Relaxed crystal structures

CuSiAsS (Pmn21), relaxed in HSE06:
{"group": "Pmn2_1", "cell": {"a": 3.781, "b": 7.542, "c": 5.424}, "sites": [["Cu", "2a", 0, 0.1225, 0], ["Si", "2a", 0, 0.6315, 0.9384], ["As", "2a", 0, 0.3649, 0.7077], ["S", "2a", 0, 0.8739, 0.7455]]}

CuSiAsS (P3m1), relaxed in HSE06:
{"group": "P3m1", "cell": {"a": 3.766, "c": 6.298}, "sites": [["Cu", "1a", 0, 0, 0], ["As", "1a", 0, 0, 0.6186], ["S", "1b", "1/3", "2/3", 0.1211], ["Si", "1b", "1/3", "2/3", 0.4546]]}

Cu2AlSi2As3Se2 (Imm2), relaxed in HSE06:
{"group": "Imm2", "cell": {"a": 3.881, "b": 19.478, "c": 5.64}, "sites": [["Al", "2a", 0, 0, 0], ["As", "2b", 0, 0.5, 0.7713], ["Si", "4d", 0, 0.3991, 0.0183], ["As", "4d", 0, 0.1061, 0.7684], ["Cu", "4d", 0, 0.2, 0.0425], ["Se", "4d", 0, 0.303, 0.7954]]}

Cu3Si2AsSe4 (Cm), relaxed in HSE06:
{"group": "Cm", "cell": {"a": 12.917, "b": 3.859, "c": 9.564, "beta": 118.45}, "sites": [["Si", "2a", 0, 0, 0], ["Si", "2a", 0.5885, 0, 0.3821], ["Cu", "2a", 0.2096, 0, 0.7993], ["Cu", "2a", 0.8144, 0, 0.2033], ["Cu", "2a", 0.4107, 0, 0.6213], ["As", "2a", 0.6116, 0, 0.1503], ["Se", "2a", 0.1969, 0, 0.5337], ["Se", "2a", 0.8114, 0, 0.9502], ["Se", "2a", 0.4107, 0, 0.3662], ["Se", "2a", 0.0125, 0, 0.7717]]}

Cu2Si2As2SeS (Pm), relaxed in r2SCAN:
{"group": "Pm", "cell": {"a": 7.625, "b": 3.806, "c": 5.462, "beta": 90.02}, "sites": [["Cu", "1a", 0.12, 0, 0.985], ["Si", "1a", 0.6308, 0, 0.9575], ["As", "1a", 0.3672, 0, 0.7243], ["S", "1a", 0.8688, 0, 0.7555], ["Cu", "1b", 0.8637, 0.5, 0.5256], ["Si", "1b", 0.3737, 0.5, 0.4566], ["As", "1b", 0.6366, 0.5, 0.2255], ["Se", "1b", 0.1157, 0.5, 0.254]]}

Cu4Si4As4SeS3 (Pm), no spin, relaxed in HSE06:
{"group": "Pm", "cell": {"a": 7.607, "b": 7.601, "c": 5.454, "beta": 90.02}, "sites": [["Cu", "2c", 0.121, 0.2621, 0.99], ["Si", "2c", 0.6294, 0.2514, 0.9442], ["As", "2c", 0.3663, 0.2512, 0.7108], ["S", "2c", 0.8687, 0.2525, 0.749], ["Cu", "1a", 0.8641, 0, 0.5175], ["Si", "1a", 0.3727, 0, 0.4461], ["As", "1a", 0.6342, 0, 0.2107], ["Se", "1a", 0.117, 0, 0.2433], ["Cu", "1b", 0.8758, 0.5, 0.5011], ["Si", "1b", 0.3692, 0.5, 0.4411], ["As", "1b", 0.6335, 0.5, 0.2123], ["S", "1b", 0.1264, 0.5, 0.2525]]}

Cu4Si4As4SeS3 (Pm), relaxed in HSE06:
{"group": "Pm", "cell": {"a": 7.604, "b": 7.595, "c": 5.458, "beta": 90.03}, "sites": [["Cu", "2c", 0.121, 0.262, 0.99], ["Si", "2c", 0.6293, 0.2514, 0.9444], ["As", "2c", 0.3661, 0.2512, 0.7111], ["S", "2c", 0.8687, 0.2526, 0.7493], ["Cu", "1a", 0.8638, 0, 0.5175], ["Si", "1a", 0.3724, 0, 0.4463], ["As", "1a", 0.6341, 0, 0.211], ["Se", "1a", 0.1166, 0, 0.2436], ["Cu", "1b", 0.8756, 0.5, 0.5009], ["Si", "1b", 0.369, 0.5, 0.4413], ["As", "1b", 0.6334, 0.5, 0.2126], ["S", "1b", 0.1262, 0.5, 0.2528]]}

Cu4Si4As4SeS3 (Pm), relaxed in HSE06:
{"group": "Pm", "cell": {"a": 7.605, "b": 3.798, "c": 10.918, "beta": 90.02}, "sites": [["Cu", "1a", 0.121, 0, 0.988], ["Cu", "1a", 0.1253, 0, 0.5019], ["Si", "1a", 0.6318, 0, 0.4738], ["Si", "1a", 0.6318, 0, 0.9707], ["As", "1a", 0.3695, 0, 0.3573], ["As", "1a", 0.3678, 0, 0.8539], ["S", "1a", 0.8728, 0, 0.3787], ["S", "1a", 0.8692, 0, 0.8705], ["Cu", "1b", 0.8656, 0.5, 0.2599], ["Cu", "1b", 0.8788, 0.5, 0.7494], ["Si", "1b", 0.3761, 0.5, 0.2234], ["Si", "1b", 0.3705, 0.5, 0.7205], ["As", "1b", 0.6376, 0.5, 0.1052], ["As", "1b", 0.6351, 0.5, 0.6066], ["Se", "1b", 0.1188, 0.5, 0.1238], ["S", "1b", 0.1291, 0.5, 0.6247]]}

Cu4Si4As4SeS3 (R3m), relaxed in HSE06:
{"group": "R3m", "cell": {"a": 7.614, "c": 18.784}, "sites": [["Cu", "3a", 0, 0, 0.001], ["Cu", "9b", 0.5087, 0.4913, 0.9992], ["Si", "3a", 0, 0, 0.4835], ["Si", "9b", 0.4999, 0.5001, 0.484], ["As", "3a", 0, 0, 0.8713], ["As", "9b", 0.5008, 0.4992, 0.8708], ["Se", "3a", 0, 0, 0.3653], ["S", "9b", 0.5011, 0.4989, 0.3723]]}

Cu4Si4As4SeS3 (Cm), relaxed in HSE06:
{"group": "Cm", "cell": {"a": 10.917, "b": 7.595, "c": 7.604, "beta": 90.01}, "sites": [["Cu", "4b", 0.995, 0.2631, 0.121], ["Si", "4b", 0.4722, 0.2504, 0.6294], ["As", "4b", 0.3556, 0.2493, 0.3662], ["S", "4b", 0.3747, 0.2504, 0.8689], ["Cu", "2a", 0.2573, 0, 0.8654], ["Si", "2a", 0.2223, 0, 0.3747], ["As", "2a", 0.1056, 0, 0.6357], ["Se", "2a", 0.121, 0, 0.1187], ["Cu", "2a", 0.7519, 0, 0.8747], ["Si", "2a", 0.7216, 0, 0.3675], ["As", "2a", 0.6061, 0, 0.6326], ["S", "2a", 0.6272, 0, 0.1249]]}
